Relaxed structures from a DFT study of these cases:
- bulk wurtzite Zn0.67Mg0.33O; ordered alloy with zigzag chains of the rarer cation, stress-free
- bulk rock-salt NbN; stress-free
- a shorted capacitor of wurtzite Zn0.67Mg0.33O (0001) between Nb-ended NbN(111) electrodes; 8 cation planes thick, ordered alloy with zigzag chains of the rarer cation, rock-salt NbN strained to fit the film, single domain

They can include metastable forms, forms that only their symmetry keeps from distorting, and reference structures, such as a clean host or a free molecule. Many lattices were held, and may come from another functional. Learned potentials proposed many of the starting structures, and made any amorphous part.

A periodic stack of film and electrode (8 Mg, 9 N, 12 Nb, 24 O and 16 Zn atoms), relaxed in r2SCAN+rVV10 with its third lattice vector free:
69
Lattice="5.6074 0 0 -2.8037 4.8578 0 1.1793 -1.9891 29.7622" pbc="T T T"
Mg 2.822 4.787 0.114
O 2.856 1.625 1.873
O -0.012 3.219 1.874
O 0.034 -0.004 2.027
Mg 1.943 0.007 2.496
Zn 1.851 3.192 2.478
Zn -0.925 1.639 2.566
O 1.89 -0.011 4.478
O 4.686 1.603 4.533
O 1.88 3.217 4.473
Mg 5.621 -0.028 5.059
Zn 2.81 1.611 5.097
Zn 0.022 3.229 5.086
O 0.028 -0.026 7.042
O 2.823 1.598 7.085
O 0.025 3.219 7.069
Mg 1.893 -0.028 7.636
Zn -0.904 1.595 7.654
Zn 1.89 3.222 7.67
O 1.858 -0.03 9.595
O 4.684 1.602 9.659
O 1.862 3.235 9.667
Mg 5.626 -0.015 10.232
Zn 2.79 1.581 10.191
Zn -0.016 3.242 10.26
O 0.045 -0.005 12.198
O 2.751 1.562 12.177
O -0.04 3.277 12.278
Zn 4.627 1.59 12.695
Zn 1.89 3.226 12.709
Mg 1.844 0.025 12.968
O 4.585 1.525 14.664
O 1.913 3.201 14.685
O 1.794 -0.018 15.046
Zn 0.037 3.072 15.128
Mg 5.429 -0.026 15.459
Zn 2.873 1.757 15.617
O 0.112 2.981 17.083
Mg 1.973 -0.166 17.221
O 5.549 -0.098 17.492
Zn 4.415 1.681 17.864
Zn 1.935 2.833 17.915
O 2.037 -0.184 19.139
Nb 0.075 -0.006 19.806
Nb 2.944 1.482 20.163
Nb 0.112 3.011 20.166
N 3.977 -0.166 21.141
N 3.759 3.214 21.122
N 1.023 1.269 21.224
Nb 2.073 -0.284 22.327
Nb -0.831 1.539 22.309
Nb 1.948 2.994 22.285
N 5.737 -0.196 23.518
N 2.915 1.42 23.652
N 0.148 3.052 23.693
Nb 4.008 -0.144 24.946
Nb 0.964 1.338 24.932
Nb 3.796 3.148 24.912
N 2.096 -0.243 26.063
N 4.701 1.602 26.089
N 1.984 2.944 26.076
Nb 5.692 -0.114 27.091
Nb 2.978 -1.809 27.29
Nb 2.92 1.385 27.283
O 6.619 -1.721 28.009
O 3.153 -1.87 29.321
O 2.876 1.204 29.309
Zn 4.279 -0.24 29.619
Zn 0.913 1.047 29.621
